Relaxed structures from a DFT study of SiCl2 adsorbed on Si-terminated IrSi(011) (axes b < a < c)

They can include metastable forms and reference structures, such as a clean host or a free molecule. Learned potentials proposed many of the starting structures, and made any amorphous part.

A slab (Cl2Ir48Si49), relaxed in rev-vdW-DF2 with the first 48 atoms held:
99
Lattice="13.176 0 0 -5.5698 11.9409 0 0 0 22.5" pbc="T T F"
Si 6.923 2.416 6
Si -0.296 2.818 6
Si 2.237 5.401 6
Si 8.194 5.803 6
Si -2.449 8.386 6
Si 3.507 8.788 6
Si 6.04 11.371 6
Si -1.179 11.774 6
Ir 0.398 0.6 6.788
Ir 4.62 2.107 6.788
Ir 8.888 3.585 6.788
Ir -0.066 5.092 6.788
Ir 4.201 6.571 6.788
Ir 8.423 8.078 6.788
Ir -0.485 9.556 6.788
Ir 3.737 11.063 6.788
Ir 6.696 0.194 7.05
Ir 10.963 1.672 7.05
Ir 2.009 3.179 7.05
Ir 6.277 4.657 7.05
Ir -2.677 6.164 7.05
Ir 1.59 7.643 7.05
Ir 5.812 9.15 7.05
Ir -3.096 10.628 7.05
Si 2.703 0.961 7.837
Si 8.66 1.364 7.837
Si 11.193 3.947 7.837
Si 3.973 4.349 7.837
Si 6.506 6.932 7.837
Si -0.713 7.334 7.837
Si 1.82 9.917 7.837
Si 7.777 10.319 7.837
Si 12.434 0.724 8.916
Si 5.215 1.126 8.916
Si 7.747 3.709 8.916
Si 0.528 4.111 8.916
Si 3.061 6.694 8.916
Si 9.018 7.096 8.916
Si -1.625 9.68 8.916
Si 4.331 10.082 8.916
Ir 10.131 0.415 9.704
Ir 1.222 1.894 9.704
Ir 5.444 3.401 9.704
Ir 9.712 4.879 9.704
Ir 0.758 6.386 9.704
Ir 5.025 7.864 9.704
Ir -3.929 9.371 9.704
Ir 0.339 10.849 9.704
Ir 7.54 1.515 9.934
Ir -1.376 2.979 9.912
Ir 2.835 4.485 9.91
Ir 7.108 5.965 9.949
Ir -1.845 7.476 9.915
Ir 2.432 8.959 9.919
Ir 6.637 10.462 9.916
Ir -2.259 11.928 9.909
Si 3.507 2.275 10.732
Si 4.8 5.65 10.726
Si 7.31 8.26 10.742
Si 0.139 8.624 10.743
Si -4.55 11.61 10.746
Si 9.5 2.664 10.755
Si -1.167 5.258 10.751
Si 2.62 11.235 10.766
Si 0.108 2.156 11.882
Si 6.169 2.505 11.863
Si 8.633 5.133 11.867
Si 1.481 5.494 11.887
Si 3.935 8.126 11.882
Si -3.22 8.489 11.883
Si -0.749 11.104 11.879
Si 5.25 11.472 11.886
Ir 6.857 0.305 12.624
Ir 10.949 1.887 12.564
Ir 2.166 3.276 12.604
Ir -2.509 6.271 12.599
Ir 1.638 7.828 12.589
Ir 5.971 9.268 12.616
Ir -3.066 10.827 12.6
Ir 6.362 4.819 12.695
Ir 4.209 1.357 12.763
Ir -0.471 4.346 12.82
Ir 3.731 5.855 12.818
Ir 8.009 7.33 12.782
Ir -0.981 8.859 12.806
Ir 3.323 10.312 12.831
Ir 7.488 11.856 12.796
Ir 8.395 2.881 13.108
Si 1.866 1.07 13.415
Si 10.405 4.076 13.449
Si -0.246 6.631 13.415
Si 5.667 7.068 13.429
Si 8.232 9.611 13.406
Si 0.989 10.02 13.43
Si 9.111 0.633 13.478
Si 4.392 3.619 13.468
Si 7.116 3.976 14.718
Cl 5.297 3.203 15.752
Cl 7.938 5.062 16.278

A slab (Cl2Ir48Si49), relaxed in rev-vdW-DF2 with the first 48 atoms held:
99
Lattice="13.176 0 0 -5.5698 11.9409 0 0 0 22.5" pbc="T T F"
Si 6.923 2.416 6
Si -0.296 2.818 6
Si 2.237 5.401 6
Si 8.194 5.803 6
Si -2.449 8.386 6
Si 3.507 8.788 6
Si 6.04 11.371 6
Si -1.179 11.774 6
Ir 0.398 0.6 6.788
Ir 4.62 2.107 6.788
Ir 8.888 3.585 6.788
Ir -0.066 5.092 6.788
Ir 4.201 6.571 6.788
Ir 8.423 8.078 6.788
Ir -0.485 9.556 6.788
Ir 3.737 11.063 6.788
Ir 6.696 0.194 7.05
Ir 10.963 1.672 7.05
Ir 2.009 3.179 7.05
Ir 6.277 4.657 7.05
Ir -2.677 6.164 7.05
Ir 1.59 7.643 7.05
Ir 5.812 9.15 7.05
Ir -3.096 10.628 7.05
Si 2.703 0.961 7.837
Si 8.66 1.364 7.837
Si 11.193 3.947 7.837
Si 3.973 4.349 7.837
Si 6.506 6.932 7.837
Si -0.713 7.334 7.837
Si 1.82 9.917 7.837
Si 7.777 10.319 7.837
Si 12.434 0.724 8.916
Si 5.215 1.126 8.916
Si 7.747 3.709 8.916
Si 0.528 4.111 8.916
Si 3.061 6.694 8.916
Si 9.018 7.096 8.916
Si -1.625 9.68 8.916
Si 4.331 10.082 8.916
Ir 10.131 0.415 9.704
Ir 1.222 1.894 9.704
Ir 5.444 3.401 9.704
Ir 9.712 4.879 9.704
Ir 0.758 6.386 9.704
Ir 5.025 7.864 9.704
Ir -3.929 9.371 9.704
Ir 0.339 10.849 9.704
Ir -1.37 2.98 9.907
Ir 2.835 4.483 9.907
Ir -1.846 7.476 9.912
Ir 2.43 8.957 9.918
Ir 6.634 10.459 9.915
Ir -2.258 11.93 9.913
Ir 7.546 1.524 9.95
Ir 7.101 5.957 9.966
Si 3.512 2.271 10.731
Si 9.521 2.663 10.721
Si -1.164 5.26 10.747
Si 4.795 5.651 10.727
Si 7.309 8.259 10.747
Si 0.138 8.625 10.742
Si -4.551 11.608 10.742
Si 2.616 11.234 10.768
Si 0.096 2.145 11.878
Si 6.164 2.508 11.869
Si 8.607 5.131 11.873
Si 1.475 5.498 11.882
Si 3.933 8.129 11.879
Si -3.228 8.481 11.881
Si -0.751 11.105 11.882
Si 5.245 11.46 11.884
Ir 6.848 0.299 12.636
Ir 10.942 1.873 12.551
Ir 2.15 3.274 12.582
Ir -2.513 6.263 12.583
Ir 1.631 7.828 12.59
Ir 5.971 9.265 12.622
Ir -3.07 10.82 12.593
Ir 4.198 1.358 12.787
Ir -0.473 4.342 12.814
Ir 6.345 4.804 12.8
Ir 3.727 5.871 12.816
Ir 8.004 7.326 12.786
Ir -0.989 8.855 12.801
Ir 3.317 10.307 12.83
Ir 7.484 11.847 12.793
Ir 8.386 2.87 13.031
Si 1.856 1.063 13.409
Si 4.366 3.623 13.4
Si 10.401 4.063 13.415
Si -0.255 6.627 13.413
Si 5.665 7.073 13.44
Si 8.232 9.607 13.413
Si 0.98 10.016 13.431
Si 9.107 0.627 13.474
Si 7.236 3.944 14.774
Cl 5.991 2.87 16.076
Cl 8.283 5.179 16.084

A slab (Cl2Ir48Si49), relaxed in rev-vdW-DF2 with the first 48 atoms held:
99
Lattice="13.176 0 0 -5.5698 11.9409 0 0 0 22.5" pbc="T T F"
Si 6.923 2.416 6
Si -0.296 2.818 6
Si 2.237 5.401 6
Si 8.194 5.803 6
Si -2.449 8.386 6
Si 3.507 8.788 6
Si 6.04 11.371 6
Si -1.179 11.774 6
Ir 0.398 0.6 6.788
Ir 4.62 2.107 6.788
Ir 8.888 3.585 6.788
Ir -0.066 5.092 6.788
Ir 4.201 6.571 6.788
Ir 8.423 8.078 6.788
Ir -0.485 9.556 6.788
Ir 3.737 11.063 6.788
Ir 6.696 0.194 7.05
Ir 10.963 1.672 7.05
Ir 2.009 3.179 7.05
Ir 6.277 4.657 7.05
Ir -2.677 6.164 7.05
Ir 1.59 7.643 7.05
Ir 5.812 9.15 7.05
Ir -3.096 10.628 7.05
Si 2.703 0.961 7.837
Si 8.66 1.364 7.837
Si 11.193 3.947 7.837
Si 3.973 4.349 7.837
Si 6.506 6.932 7.837
Si -0.713 7.334 7.837
Si 1.82 9.917 7.837
Si 7.777 10.319 7.837
Si 12.434 0.724 8.916
Si 5.215 1.126 8.916
Si 7.747 3.709 8.916
Si 0.528 4.111 8.916
Si 3.061 6.694 8.916
Si 9.018 7.096 8.916
Si -1.625 9.68 8.916
Si 4.331 10.082 8.916
Ir 10.131 0.415 9.704
Ir 1.222 1.894 9.704
Ir 5.444 3.401 9.704
Ir 9.712 4.879 9.704
Ir 0.758 6.386 9.704
Ir 5.025 7.864 9.704
Ir -3.929 9.371 9.704
Ir 0.339 10.849 9.704
Ir 7.545 1.524 9.949
Ir -1.371 2.98 9.907
Ir 2.835 4.484 9.907
Ir -1.846 7.476 9.912
Ir 2.431 8.958 9.919
Ir 6.635 10.46 9.915
Ir -2.258 11.931 9.913
Ir 7.102 5.958 9.966
Si 3.513 2.272 10.731
Si 9.52 2.663 10.723
Si -1.164 5.26 10.747
Si 4.796 5.651 10.727
Si 7.31 8.259 10.747
Si 0.138 8.625 10.743
Si -4.551 11.608 10.742
Si 2.617 11.234 10.768
Si 0.097 2.147 11.878
Si 6.166 2.51 11.869
Si 8.609 5.133 11.873
Si 1.476 5.5 11.882
Si 3.934 8.131 11.879
Si -3.227 8.483 11.881
Si -0.75 11.107 11.882
Si 5.246 11.463 11.884
Ir 6.849 0.302 12.636
Ir 10.944 1.875 12.552
Ir 2.151 3.276 12.582
Ir -2.511 6.266 12.584
Ir 1.632 7.83 12.591
Ir 5.972 9.267 12.622
Ir -3.069 10.822 12.595
Ir 4.199 1.36 12.787
Ir -0.472 4.344 12.814
Ir 6.347 4.805 12.8
Ir 3.728 5.873 12.816
Ir 8.005 7.327 12.787
Ir -0.987 8.857 12.802
Ir 3.319 10.31 12.831
Ir 7.485 11.849 12.793
Ir 8.39 2.873 13.037
Si 1.857 1.066 13.41
Si 4.367 3.624 13.401
Si 10.402 4.066 13.418
Si -0.253 6.629 13.414
Si 5.666 7.075 13.44
Si 8.233 9.609 13.413
Si 0.981 10.018 13.431
Si 9.108 0.629 13.474
Si 7.23 3.94 14.776
Cl 5.975 2.867 16.071
Cl 8.269 5.173 16.093

A slab (Cl2Ir48Si49), relaxed in rev-vdW-DF2 with the first 48 atoms held:
99
Lattice="13.176 0 0 -5.5698 11.9409 0 0 0 22.5" pbc="T T F"
Si 6.923 2.416 6
Si -0.296 2.818 6
Si 2.237 5.401 6
Si 8.194 5.803 6
Si -2.449 8.386 6
Si 3.507 8.788 6
Si 6.04 11.371 6
Si -1.179 11.774 6
Ir 0.398 0.6 6.788
Ir 4.62 2.107 6.788
Ir 8.888 3.585 6.788
Ir -0.066 5.092 6.788
Ir 4.201 6.571 6.788
Ir 8.423 8.078 6.788
Ir -0.485 9.556 6.788
Ir 3.737 11.063 6.788
Ir 6.696 0.194 7.05
Ir 10.963 1.672 7.05
Ir 2.009 3.179 7.05
Ir 6.277 4.657 7.05
Ir -2.677 6.164 7.05
Ir 1.59 7.643 7.05
Ir 5.812 9.15 7.05
Ir -3.096 10.628 7.05
Si 2.703 0.961 7.837
Si 8.66 1.364 7.837
Si 11.193 3.947 7.837
Si 3.973 4.349 7.837
Si 6.506 6.932 7.837
Si -0.713 7.334 7.837
Si 1.82 9.917 7.837
Si 7.777 10.319 7.837
Si 12.434 0.724 8.916
Si 5.215 1.126 8.916
Si 7.747 3.709 8.916
Si 0.528 4.111 8.916
Si 3.061 6.694 8.916
Si 9.018 7.096 8.916
Si -1.625 9.68 8.916
Si 4.331 10.082 8.916
Ir 10.131 0.415 9.704
Ir 1.222 1.894 9.704
Ir 5.444 3.401 9.704
Ir 9.712 4.879 9.704
Ir 0.758 6.386 9.704
Ir 5.025 7.864 9.704
Ir -3.929 9.371 9.704
Ir 0.339 10.849 9.704
Ir 7.55 1.535 9.948
Ir -1.376 2.993 9.925
Ir 2.835 4.484 9.905
Ir -1.843 7.479 9.94
Ir 2.435 8.955 9.916
Ir 6.639 10.46 9.903
Ir -2.258 11.936 9.918
Ir 7.097 5.964 9.951
Si 3.522 2.278 10.745
Si 4.798 5.65 10.742
Si 0.147 8.627 10.747
Si -4.556 11.609 10.74
Si 9.515 2.656 10.785
Si -1.164 5.27 10.768
Si 7.322 8.239 10.761
Si 2.629 11.24 10.75
Si 8.611 5.181 11.738
Si 0.107 2.154 11.887
Si 6.151 2.56 11.897
Si 1.48 5.511 11.879
Si 3.957 8.113 11.904
Si -3.254 8.453 11.918
Si -0.759 11.121 11.88
Si 5.262 11.465 11.877
Ir 6.029 9.243 12.546
Ir 6.877 0.338 12.61
Ir 10.961 1.873 12.615
Ir 2.171 3.284 12.586
Ir 1.636 7.846 12.593
Ir -3.083 10.796 12.58
Ir -2.528 6.265 12.664
Ir 4.207 1.354 12.803
Ir -0.448 4.359 12.82
Ir 6.31 4.829 12.795
Ir 3.718 5.88 12.789
Ir -0.981 8.877 12.798
Ir 3.335 10.311 12.801
Ir 7.494 11.847 12.798
Ir 8.387 2.999 12.964
Ir 7.975 7.257 12.987
Si 9.105 0.66 13.443
Si 1.87 1.06 13.397
Si -0.24 6.648 13.423
Si 0.996 10.042 13.405
Si 4.391 3.631 13.461
Si 10.453 4.056 13.46
Si 8.221 9.598 13.464
Si 5.596 7.123 13.679
Si 8.139 5.169 14.27
Cl 5.24 7.357 15.726
Cl 8.253 5.028 16.327
